Relaxed structures from a DFT study of these cases:
- a Ge dangling bond (backed by three Ge) with added H near the interface of GeO2 on Ge(001) (model 2)
- a Ge dangling bond (backed by three Ge) near the interface of GeO2 on Ge(001) (model 2)

They can include metastable forms and reference structures, such as a clean host or a free molecule. Learned potentials proposed many of the starting structures, and made any amorphous part.

A periodic cell (Ge124H5O64, net moment 1 μB), relaxed in r2SCAN:
193
Lattice="11.3532 0 0 0 11.3532 0 -0.3471 0.6245 28.2975" pbc="T T T"
O 11.094 2.489 0.035
Ge 7.619 1.647 0.149
Ge 4.556 4.304 0.075
O 6.178 8.153 0.087
O 0.653 8.379 0.155
O 3.944 9.746 0.269
O 9.843 10.148 0.856
O 9.523 4.471 1.002
Ge 5.172 8.949 1.298
Ge 2.889 5.677 1.403
Ge 5.841 2.804 1.519
Ge 11.049 8.994 1.521
Ge 8.38 5.69 1.617
Ge 8.686 11.322 1.6
Ge 2.224 0.722 1.72
Ge 0.357 2.416 1.709
Ge 1.352 4.381 2.816
Ge 4.109 7.26 2.819
Ge 9.788 7.286 2.822
Ge 6.875 10.128 2.77
Ge 4.175 1.601 2.916
Ge 6.951 4.358 3.049
Ge 1.268 10.201 2.986
Ge 9.903 1.483 3.091
Ge 11.24 5.831 4.211
Ge 8.281 8.66 4.213
Ge 5.563 0.155 4.32
Ge 2.788 3.061 4.328
Ge 5.526 5.88 4.33
Ge 2.701 8.669 4.277
Ge 8.441 2.971 4.394
Ge 11.236 0.104 4.547
Ge 9.873 4.428 5.739
Ge 1.273 7.244 5.698
Ge 6.979 7.261 5.744
Ge 9.686 10.025 5.748
Ge 4.147 10.072 5.726
Ge 1.373 1.609 5.777
Ge 6.976 1.569 5.777
Ge 4.136 4.447 5.774
Ge 2.69 5.833 7.147
Ge 8.42 5.839 7.141
Ge 11.152 8.628 7.112
Ge 2.761 0.161 7.168
Ge -0.065 3.016 7.181
Ge 5.569 3.024 7.175
Ge 5.564 8.68 7.171
Ge 8.376 11.497 7.199
Ge 4.151 7.207 8.538
Ge 1.217 10.105 8.472
Ge 4.152 1.598 8.609
Ge 9.844 1.581 8.585
Ge 1.311 4.431 8.632
Ge 7.001 4.443 8.591
Ge 9.816 7.224 8.611
Ge 6.969 10.1 8.631
Ge 2.485 8.483 9.719
Ge 5.648 0.278 10.02
Ge 2.75 3.022 10.047
Ge 8.444 3.035 9.988
Ge 5.573 5.849 10.038
Ge 11.215 5.807 10.049
Ge 8.404 8.663 10.012
Ge -0.08 11.524 10.026
H 3.394 9.51 10.723
Ge 7.029 1.689 11.443
Ge 1.289 7.238 11.41
Ge 9.838 10.08 11.413
Ge 1.344 1.606 11.486
Ge 4.174 4.431 11.495
Ge 9.814 4.399 11.473
Ge 6.981 7.289 11.473
Ge 4.411 10.412 11.693
Ge -0.067 8.68 12.833
Ge 8.4 11.526 12.762
Ge -0.085 3.036 12.912
Ge 8.402 5.832 12.873
Ge 2.772 5.923 12.852
Ge 5.612 8.745 12.933
Ge 2.812 0.293 12.988
Ge 5.616 3.059 12.962
Ge 9.793 1.524 14.2
Ge 9.911 7.204 14.246
Ge 1.407 10.067 14.237
Ge 1.347 4.552 14.288
Ge 4.141 7.353 14.346
Ge 7.018 10.213 14.284
Ge 7.011 4.5 14.428
Ge 4.248 1.637 14.452
Ge 8.33 8.572 15.473
Ge -0.045 11.496 15.526
Ge 8.412 2.924 15.644
Ge 2.805 3.177 15.649
Ge -0.092 5.881 15.828
Ge 5.857 6.306 15.787
Ge 2.716 8.705 15.825
Ge 5.655 11.488 15.892
O 7.087 7.515 16.159
H 3.546 4.057 16.663
Ge 1.204 1.786 16.791
Ge 10.118 4.011 16.967
O 8.978 9.178 16.99
Ge 7.089 1.638 17.222
Ge 1.107 7.485 17.32
Ge 4.063 10.137 17.296
Ge 10.446 10.082 17.311
O 0.039 2.912 17.548
O 5.238 6.214 17.461
O 0.184 8.854 17.98
O 5.955 2.762 18.069
Ge 2.607 0.575 18.372
O 9.22 4.263 18.474
O 4.571 8.937 18.537
O 10.021 11.26 18.543
O 1.716 6.596 18.739
Ge 5.305 7.363 18.798
Ge 8.388 0.471 18.938
O 7.346 10.387 18.95
O 3.355 2.045 19.086
Ge 5.009 2.402 19.499
O 1.622 11.042 19.529
O 6.821 7.732 19.609
O 4.419 6.406 19.985
Ge 9.887 4.231 20.084
O 5.604 0.889 20.155
H 8.517 1.152 20.296
O 10.808 5.715 20.268
Ge 1.203 5.896 20.267
Ge 7.306 9.272 20.279
O 10.885 2.832 20.445
O 1.912 4.293 20.544
O 5.181 3.634 20.702
O 8.879 9.082 20.989
O 8.485 3.981 21.08
Ge 5.055 5.301 21.179
Ge 1.117 11.28 21.178
Ge 0.98 3.059 21.404
O 10.762 11.07 21.395
O 1.73 1.51 21.634
O 1.603 6.906 21.636
O 6.356 9.987 21.589
O 6.567 5.856 21.842
Ge 5.723 11.6 21.772
O 1.84 9.965 22.044
Ge 9.752 9.94 22.249
Ge 7.902 4.907 22.43
O 4.021 8.302 22.362
O 3.904 5.392 22.487
O 4.226 11.325 22.617
O 6.525 1.492 22.673
Ge 3.01 6.874 22.671
O 9.25 5.895 22.917
Ge 3.358 9.845 22.862
O 0.516 3.65 22.98
O 10.41 8.599 23.147
O 8.764 10.952 23.285
O 7.424 3.92 23.777
Ge 9.366 7.37 23.832
O 7.714 7.964 23.98
Ge 6.711 2.384 24.157
O 0.577 11.066 24.187
O 2.623 6.963 24.377
H 1.274 10.408 24.35
Ge 0.903 3.285 24.641
O 2.994 9.752 24.592
O 2.544 2.684 24.738
Ge 8.444 11.225 24.982
O 5.316 2.788 25.113
O 7.843 1.508 25.156
O 10.241 7.088 25.299
O -0.155 2.124 25.412
O 0.705 4.813 25.427
O 5.111 8.112 25.35
Ge 3.36 8.206 25.376
Ge 6.818 8.489 25.395
O 7.125 10.212 25.555
Ge 0.088 11.765 25.706
Ge 3.796 2.722 25.947
O 9.831 11.127 26.053
Ge 10.76 5.689 26.18
O 9.352 4.692 26.502
O 7.528 7.551 26.688
O 3.827 1.278 26.948
O 2.528 8.128 26.891
O 1.249 11.331 26.942
O 3.486 4.114 26.968
H 6.597 1.775 27.183
O 5.331 6.073 27.62
O 0.125 6.354 27.618
Ge 2.65 11.76 27.944
Ge 9.146 3.843 28.029
Ge 6.592 7.204 28.131
Ge 1.3 7.591 28.059

A periodic cell (Ge124H5O64, charge +1), relaxed in r2SCAN:
193
Lattice="11.3532 0 0 0 11.3532 0 -0.3471 0.6245 28.2975" pbc="T T T"
O 11.123 2.499 0.039
Ge 4.572 4.313 0.077
O 6.21 8.157 0.089
Ge 7.645 1.661 0.153
O 0.68 8.39 0.158
O 3.98 9.771 0.293
O 9.873 10.161 0.859
O 9.551 4.474 1.013
Ge 5.208 8.954 1.297
Ge 2.911 5.691 1.397
Ge 5.869 2.821 1.521
Ge 11.08 9.009 1.519
Ge 8.409 5.704 1.605
Ge 8.718 11.335 1.6
Ge 2.26 0.741 1.718
Ge 0.391 2.427 1.708
Ge 1.38 4.394 2.814
Ge 4.13 7.278 2.809
Ge 9.818 7.299 2.816
Ge 6.914 10.137 2.774
Ge 4.205 1.627 2.924
Ge 6.981 4.378 3.043
Ge 1.306 10.217 2.976
Ge 9.939 1.496 3.087
Ge 11.27 5.842 4.207
Ge 8.325 8.67 4.226
Ge 5.591 0.163 4.314
Ge 2.814 3.085 4.342
Ge 5.559 5.912 4.318
Ge 2.73 8.683 4.275
Ge 8.474 2.984 4.381
Ge 11.284 0.122 4.54
Ge 9.901 4.44 5.728
Ge 1.293 7.262 5.694
Ge 7.011 7.276 5.748
Ge 9.745 10.049 5.744
Ge 4.171 10.085 5.723
Ge 1.407 1.62 5.787
Ge 7.001 1.587 5.756
Ge 4.158 4.509 5.764
Ge 5.588 3.062 7.131
Ge 8.453 5.843 7.142
Ge 11.2 8.654 7.13
Ge 2.795 0.163 7.187
Ge 8.416 0.165 7.179
Ge -0.042 3.027 7.183
Ge 2.707 5.869 7.172
Ge 5.589 8.688 7.171
Ge 1.304 10.072 8.524
Ge 4.219 1.625 8.566
Ge 9.885 1.575 8.578
Ge 1.345 4.421 8.634
Ge 7.033 4.427 8.564
Ge 4.185 7.232 8.573
Ge 9.855 7.229 8.597
Ge 7.03 10.098 8.596
Ge 2.715 8.615 9.931
Ge 5.687 0.249 9.972
Ge 8.451 3.016 9.986
Ge -0.089 5.835 10.049
Ge 5.594 5.811 10.012
Ge 8.43 8.655 10.003
Ge -0.041 11.522 10.037
Ge 2.766 2.986 10.062
H 2.858 11.411 10.216
Ge 3.828 10.477 11.068
Ge 7.026 1.663 11.442
Ge 9.807 4.435 11.44
Ge 1.351 7.268 11.422
Ge 6.943 7.3 11.42
Ge 9.847 10.085 11.4
Ge 1.303 1.635 11.527
Ge 4.173 4.425 11.485
Ge -0.062 8.684 12.824
Ge 5.45 8.749 12.8
Ge 8.395 11.509 12.768
Ge 5.595 3.032 12.947
Ge -0.142 3.068 12.931
Ge 2.759 5.893 12.874
Ge 8.358 5.863 12.893
Ge 2.76 11.595 12.991
Ge 6.861 10.194 14.146
Ge 9.763 1.529 14.208
Ge 9.918 7.21 14.218
Ge 1.318 4.538 14.295
Ge 4.097 7.38 14.33
Ge 1.378 10.052 14.265
Ge 4.244 1.575 14.42
Ge 6.986 4.475 14.407
Ge 8.257 8.583 15.366
Ge -0.031 11.54 15.531
Ge 2.795 3.133 15.616
Ge 8.373 2.906 15.667
Ge -0.125 5.866 15.833
Ge 5.863 6.328 15.791
Ge 2.666 8.691 15.87
Ge 5.647 11.452 15.892
O 7.193 7.423 16.164
H 3.609 4.02 16.566
O 8.776 9.546 16.737
Ge 1.205 1.803 16.823
Ge 10.084 4.002 16.976
Ge 7.054 1.613 17.243
Ge 10.355 10.143 17.25
Ge 1.01 7.484 17.328
Ge 4.037 10.134 17.312
O 5.18 6.299 17.432
O 0.041 2.944 17.551
O -0.098 8.757 17.89
O 5.885 2.733 18.043
Ge 2.586 0.569 18.399
O 9.177 4.253 18.471
O 9.978 11.281 18.528
O 4.542 8.964 18.577
O 1.641 6.664 18.77
Ge 5.264 7.383 18.829
Ge 8.346 0.461 18.973
O 7.342 10.358 18.992
O 3.331 2.019 19.143
Ge 4.99 2.396 19.515
O 1.584 11.002 19.513
O 6.783 7.727 19.639
O 4.381 6.386 19.975
Ge 9.827 4.246 20.091
O 5.636 0.901 20.164
H 8.496 1.158 20.318
O 10.742 5.735 20.254
Ge 1.136 5.91 20.281
Ge 7.28 9.257 20.332
O 10.812 2.845 20.466
O 1.841 4.299 20.516
O 5.172 3.642 20.698
O 8.847 9.047 21.041
O 8.404 4.022 21.057
Ge 5.015 5.301 21.194
Ge 1.075 11.267 21.164
Ge 0.93 3.059 21.395
O 10.72 11.058 21.371
O 1.68 1.506 21.589
O 6.327 9.988 21.628
O 1.537 6.899 21.662
Ge 5.698 11.606 21.786
O 6.503 5.87 21.896
O 1.791 9.958 22.044
O 3.974 8.293 22.333
Ge 9.737 9.937 22.27
Ge 7.865 4.928 22.44
O 3.833 5.379 22.473
O 4.161 11.334 22.552
O 6.486 1.485 22.71
Ge 2.961 6.872 22.675
Ge 3.324 9.843 22.837
O 9.228 5.908 22.901
O 0.508 3.643 22.983
O 10.419 8.607 23.162
O 8.764 10.965 23.302
O 7.44 3.916 23.784
Ge 9.366 7.374 23.83
O 7.719 7.984 23.972
Ge 6.712 2.392 24.179
O 0.575 11.084 24.194
H 1.266 10.418 24.346
O 2.612 6.974 24.388
Ge 0.913 3.288 24.642
O 2.996 9.762 24.575
O 2.558 2.697 24.735
Ge 8.451 11.235 25.001
O 5.332 2.83 25.143
O 7.844 1.516 25.175
O 10.241 7.086 25.295
O 5.117 8.123 25.34
O -0.138 2.135 25.435
O 0.721 4.823 25.417
Ge 3.367 8.222 25.367
Ge 6.824 8.501 25.388
O 7.132 10.22 25.571
Ge 0.097 11.774 25.72
Ge 3.801 2.737 25.951
O 9.839 11.141 26.07
Ge 10.778 5.696 26.174
O 9.372 4.7 26.508
O 7.538 7.55 26.671
O 3.845 1.284 26.94
O 2.554 8.155 26.895
O 3.479 4.115 26.99
O 1.266 11.337 26.953
H 6.616 1.779 27.196
O 5.346 6.078 27.617
O 0.146 6.368 27.609
Ge 2.675 11.77 27.941
Ge 9.175 3.851 28.033
Ge 1.321 7.602 28.049
Ge 6.614 7.204 28.116

A periodic cell (Ge124H5O64, charge +1), relaxed in r2SCAN:
193
Lattice="11.3532 0 0 0 11.3532 0 -0.3471 0.6245 28.2975" pbc="T T T"
O 11.107 2.497 0.045
Ge 7.632 1.66 0.148
Ge 4.564 4.31 0.074
O 6.195 8.157 0.095
O 0.664 8.386 0.158
O 3.958 9.767 0.315
O 9.858 10.162 0.858
O 9.533 4.473 1.016
Ge 5.195 8.949 1.307
Ge 2.899 5.689 1.394
Ge 5.857 2.82 1.52
Ge 11.064 9.007 1.517
Ge 8.391 5.703 1.607
Ge 8.703 11.337 1.596
Ge 2.241 0.742 1.718
Ge 0.372 2.428 1.714
Ge 1.365 4.398 2.812
Ge 4.117 7.267 2.817
Ge 9.8 7.299 2.815
Ge 6.897 10.141 2.772
Ge 4.187 1.629 2.921
Ge 6.965 4.376 3.048
Ge 1.286 10.218 2.976
Ge 9.917 1.496 3.092
Ge 11.249 5.84 4.204
Ge 8.301 8.669 4.219
Ge 5.575 0.17 4.312
Ge 2.796 3.086 4.336
Ge 5.54 5.898 4.332
Ge 2.712 8.682 4.268
Ge 8.453 2.985 4.388
Ge 11.26 0.119 4.54
Ge 9.886 4.437 5.733
Ge 1.281 7.256 5.687
Ge 6.997 7.272 5.748
Ge 9.714 10.046 5.742
Ge 4.158 10.083 5.714
Ge 1.387 1.624 5.779
Ge 6.985 1.582 5.768
Ge 4.148 4.479 5.781
Ge 8.432 5.841 7.138
Ge 11.157 8.628 7.109
Ge 2.779 0.17 7.159
Ge 8.393 0.159 7.188
Ge -0.057 3.027 7.178
Ge 5.577 3.035 7.167
Ge 2.692 5.859 7.16
Ge 5.581 8.702 7.159
Ge 4.193 7.226 8.55
Ge 1.224 10.127 8.466
Ge 4.155 1.616 8.598
Ge 9.855 1.589 8.58
Ge 1.321 4.435 8.632
Ge 7.011 4.443 8.582
Ge 9.82 7.228 8.611
Ge 6.996 10.105 8.617
Ge 2.49 8.479 9.745
Ge 5.656 0.281 9.986
Ge 2.753 3.024 10.05
Ge 8.448 3.037 9.98
Ge 5.587 5.832 10.04
Ge 11.226 5.815 10.045
Ge 8.408 8.661 10.015
Ge -0.082 11.527 10.025
H 3.308 9.609 10.647
Ge 7.034 1.692 11.447
Ge 9.838 10.079 11.409
Ge 1.337 1.608 11.478
Ge 4.18 4.424 11.496
Ge 9.817 4.403 11.472
Ge 1.295 7.236 11.454
Ge 6.99 7.268 11.467
Ge 4.392 10.384 11.634
Ge -0.08 8.685 12.849
Ge 8.396 11.518 12.758
Ge -0.097 3.022 12.91
Ge 8.404 5.828 12.889
Ge 2.773 5.894 12.873
Ge 5.555 8.683 12.891
Ge 5.618 3.053 12.966
Ge 2.79 11.623 12.966
Ge 9.786 1.512 14.205
Ge 1.405 10.057 14.245
Ge 6.959 10.191 14.219
Ge 1.336 4.522 14.291
Ge 9.913 7.199 14.263
Ge 4.255 1.603 14.435
Ge 7.014 4.485 14.441
Ge 4.117 7.33 14.376
Ge 8.289 8.575 15.422
Ge -0.028 11.508 15.524
Ge 2.805 3.137 15.631
Ge 8.405 2.899 15.658
Ge -0.097 5.854 15.832
Ge 5.86 6.293 15.799
Ge 2.694 8.698 15.848
Ge 5.656 11.46 15.885
O 7.101 7.492 16.159
H 3.601 4.025 16.594
Ge 1.215 1.778 16.814
O 8.863 9.377 16.872
Ge 10.112 3.989 16.975
Ge 7.081 1.61 17.235
Ge 1.067 7.471 17.324
Ge 4.062 10.126 17.303
Ge 10.407 10.105 17.279
O 5.238 6.207 17.465
O 0.054 2.914 17.554
O 0.04 8.787 17.934
O 5.926 2.734 18.048
Ge 2.611 0.558 18.393
O 9.205 4.248 18.469
O 4.571 8.925 18.535
O 10.015 11.275 18.526
O 1.688 6.62 18.753
Ge 5.302 7.352 18.813
Ge 8.381 0.458 18.961
O 7.358 10.367 18.987
O 3.355 2.023 19.112
Ge 5.011 2.394 19.506
O 1.615 11.004 19.521
O 6.814 7.721 19.627
O 4.405 6.393 19.984
Ge 9.855 4.24 20.089
O 5.64 0.895 20.16
H 8.529 1.163 20.303
O 10.776 5.726 20.252
Ge 1.17 5.898 20.275
Ge 7.3 9.254 20.317
O 10.84 2.839 20.463
O 1.873 4.289 20.53
O 5.183 3.636 20.697
O 8.867 9.049 21.03
O 8.435 4.012 21.061
Ge 5.035 5.296 21.192
Ge 1.097 11.265 21.168
Ge 0.952 3.053 21.401
O 10.742 11.058 21.375
O 1.705 1.502 21.598
O 1.569 6.898 21.649
O 6.344 9.981 21.615
Ge 5.715 11.597 21.779
O 6.529 5.861 21.885
O 1.808 9.954 22.05
O 3.998 8.292 22.346
Ge 9.752 9.934 22.265
Ge 7.884 4.918 22.439
O 3.862 5.378 22.48
O 4.184 11.327 22.56
O 6.507 1.477 22.701
Ge 2.984 6.869 22.674
Ge 3.341 9.84 22.842
O 9.242 5.9 22.91
O 0.512 3.633 22.987
O 10.424 8.604 23.165
O 8.773 10.96 23.296
O 7.442 3.912 23.783
Ge 9.372 7.371 23.831
O 7.721 7.971 23.974
Ge 6.719 2.384 24.172
O 0.582 11.084 24.191
H 1.278 10.422 24.343
O 2.618 6.97 24.384
Ge 0.913 3.28 24.646
O 3.003 9.761 24.579
O 2.556 2.684 24.74
Ge 8.455 11.229 24.994
O 5.333 2.807 25.136
O 7.852 1.511 25.172
O 10.242 7.086 25.3
O -0.138 2.13 25.443
O 0.718 4.815 25.422
O 5.117 8.118 25.351
Ge 3.367 8.219 25.367
Ge 6.825 8.496 25.387
O 7.133 10.216 25.562
Ge 0.098 11.767 25.718
Ge 3.805 2.725 25.951
O 9.841 11.129 26.065
Ge 10.776 5.692 26.175
O 9.366 4.7 26.509
O 7.535 7.554 26.679
O 2.544 8.155 26.892
O 3.843 1.278 26.951
O 3.483 4.109 26.985
O 1.263 11.326 26.954
H 6.603 1.777 27.191
O 5.336 6.079 27.617
O 0.145 6.36 27.613
Ge 2.665 11.766 27.945
Ge 9.162 3.852 28.033
Ge 1.313 7.603 28.046
Ge 6.601 7.207 28.117

A periodic cell (Ge124H5O64, charge +1), relaxed in r2SCAN:
193
Lattice="11.3532 0 0 0 11.3532 0 -0.3471 0.6245 28.2975" pbc="T T T"
O 11.104 2.502 0.042
Ge 7.626 1.664 0.139
Ge 4.56 4.32 0.07
O 6.206 8.173 0.096
O 0.656 8.388 0.15
O 3.963 9.783 0.309
O 9.855 10.165 0.856
O 9.531 4.479 1.012
Ge 5.196 8.961 1.303
Ge 2.893 5.697 1.389
Ge 5.853 2.826 1.513
Ge 11.062 9.01 1.513
Ge 8.392 5.71 1.606
Ge 8.693 11.339 1.585
Ge 2.236 0.751 1.717
Ge 0.366 2.438 1.713
Ge 1.357 4.41 2.808
Ge 4.11 7.284 2.802
Ge 9.799 7.306 2.819
Ge 6.901 10.143 2.78
Ge 4.182 1.642 2.918
Ge 6.961 4.382 3.041
Ge 1.284 10.223 2.972
Ge 9.902 1.503 3.077
Ge 11.249 5.853 4.21
Ge 8.313 8.679 4.236
Ge 5.566 0.177 4.304
Ge 2.793 3.105 4.331
Ge 5.545 5.928 4.305
Ge 2.708 8.687 4.269
Ge 8.45 2.991 4.384
Ge 11.235 0.12 4.521
Ge 1.353 1.642 5.745
Ge 9.879 4.446 5.73
Ge 1.278 7.272 5.698
Ge 6.995 7.28 5.749
Ge 4.168 10.082 5.711
Ge 6.98 1.579 5.756
Ge 4.131 4.543 5.753
Ge 9.729 10.05 5.773
Ge 5.602 3.115 7.098
Ge 8.434 5.847 7.141
Ge 2.705 11.489 7.107
Ge 8.386 0.168 7.198
Ge -0.068 3.037 7.178
Ge 2.693 5.897 7.182
Ge 11.193 8.648 7.153
Ge 5.565 8.68 7.175
Ge 3.928 1.838 8.351
Ge 9.852 1.588 8.579
Ge 1.298 4.465 8.628
Ge 7.01 4.456 8.595
Ge 9.844 7.214 8.614
Ge 4.155 7.267 8.602
Ge 7.046 10.039 8.609
Ge 1.277 10.104 8.554
H 4.996 0.914 9.203
Ge 8.441 3.023 9.978
Ge 5.579 5.847 10.034
Ge 8.435 8.613 10.032
Ge 2.713 8.696 9.957
Ge -0.093 11.525 10.021
Ge 2.7 3.063 10.079
Ge -0.109 5.838 10.067
Ge 5.818 11.324 10.278
Ge 1.351 7.28 11.422
Ge 4.093 10.071 11.44
Ge 9.85 10.059 11.417
Ge 1.319 1.581 11.485
Ge 7.063 1.683 11.497
Ge 4.192 4.428 11.499
Ge 9.819 4.401 11.471
Ge 6.978 7.254 11.49
Ge -0.067 8.654 12.848
Ge 8.415 11.482 12.792
Ge -0.102 3.011 12.911
Ge 8.398 5.808 12.898
Ge 2.766 5.892 12.871
Ge 5.503 8.681 12.864
Ge 2.793 11.536 12.887
Ge 5.601 3.029 12.976
Ge 9.799 1.495 14.221
Ge 1.396 10.046 14.241
Ge 6.927 10.149 14.198
Ge 1.339 4.505 14.281
Ge 9.915 7.181 14.261
Ge 4.235 1.523 14.376
Ge 7.008 4.462 14.446
Ge 4.125 7.305 14.383
Ge 8.276 8.554 15.406
Ge -0.016 11.493 15.535
Ge 2.807 3.082 15.579
Ge 8.404 2.878 15.661
Ge -0.093 5.833 15.827
Ge 5.863 6.272 15.809
Ge 2.688 8.682 15.84
Ge 5.648 11.433 15.868
O 7.13 7.445 16.17
H 3.657 3.949 16.516
Ge 1.224 1.765 16.812
O 8.833 9.416 16.83
Ge 10.116 3.972 16.971
Ge 7.07 1.585 17.223
Ge 1.059 7.458 17.317
Ge 4.057 10.106 17.297
Ge 10.393 10.092 17.27
O 5.245 6.186 17.476
O 0.067 2.908 17.55
O -0.004 8.749 17.918
O 5.921 2.714 18.04
Ge 2.615 0.545 18.391
O 9.209 4.234 18.465
O 4.57 8.908 18.532
O 10.003 11.251 18.527
O 1.686 6.62 18.752
Ge 5.299 7.337 18.817
Ge 8.367 0.437 18.953
O 7.343 10.346 18.985
O 3.355 2.006 19.12
Ge 5.012 2.382 19.503
O 1.606 10.995 19.513
O 6.807 7.705 19.64
O 4.397 6.383 19.99
Ge 9.857 4.23 20.084
O 5.644 0.885 20.16
O 10.777 5.716 20.249
H 8.514 1.144 20.294
Ge 1.171 5.891 20.271
Ge 7.292 9.242 20.322
O 10.843 2.829 20.459
O 1.876 4.282 20.523
O 5.186 3.626 20.692
O 8.863 9.046 21.029
O 8.437 4.006 21.057
Ge 5.031 5.283 21.192
Ge 1.095 11.259 21.162
Ge 0.955 3.045 21.393
O 10.74 11.056 21.373
O 1.706 1.493 21.596
O 1.567 6.887 21.649
O 6.342 9.973 21.622
Ge 5.713 11.591 21.781
O 6.525 5.85 21.886
O 1.807 9.946 22.042
O 3.995 8.284 22.346
Ge 9.749 9.933 22.261
Ge 7.885 4.912 22.433
O 3.86 5.366 22.483
O 4.181 11.321 22.56
O 6.5 1.474 22.704
Ge 2.983 6.859 22.673
Ge 3.338 9.834 22.838
O 9.241 5.899 22.904
O 0.515 3.631 22.978
O 10.422 8.604 23.162
O 8.773 10.96 23.294
O 7.451 3.906 23.779
Ge 9.369 7.37 23.824
O 7.718 7.97 23.97
Ge 6.719 2.383 24.171
O 0.586 11.08 24.193
H 1.278 10.415 24.348
O 2.621 6.962 24.385
Ge 0.912 3.282 24.638
O 3 9.756 24.575
O 2.557 2.689 24.737
Ge 8.455 11.229 24.992
O 5.336 2.816 25.136
O 7.848 1.509 25.173
O 10.237 7.086 25.296
O -0.138 2.131 25.435
O 0.714 4.817 25.413
O 5.117 8.118 25.356
Ge 3.366 8.214 25.364
Ge 6.824 8.496 25.383
O 7.134 10.215 25.561
Ge 0.098 11.769 25.715
Ge 3.805 2.737 25.946
O 9.842 11.132 26.064
Ge 10.772 5.692 26.168
O 9.363 4.701 26.505
O 7.535 7.556 26.678
O 2.542 8.158 26.889
O 3.842 1.295 26.953
O 3.483 4.124 26.976
O 1.263 11.336 26.955
H 6.595 1.787 27.181
O 5.33 6.095 27.623
O 0.142 6.36 27.606
Ge 2.665 11.78 27.943
Ge 9.158 3.857 28.029
Ge 1.307 7.606 28.038
Ge 6.603 7.217 28.118
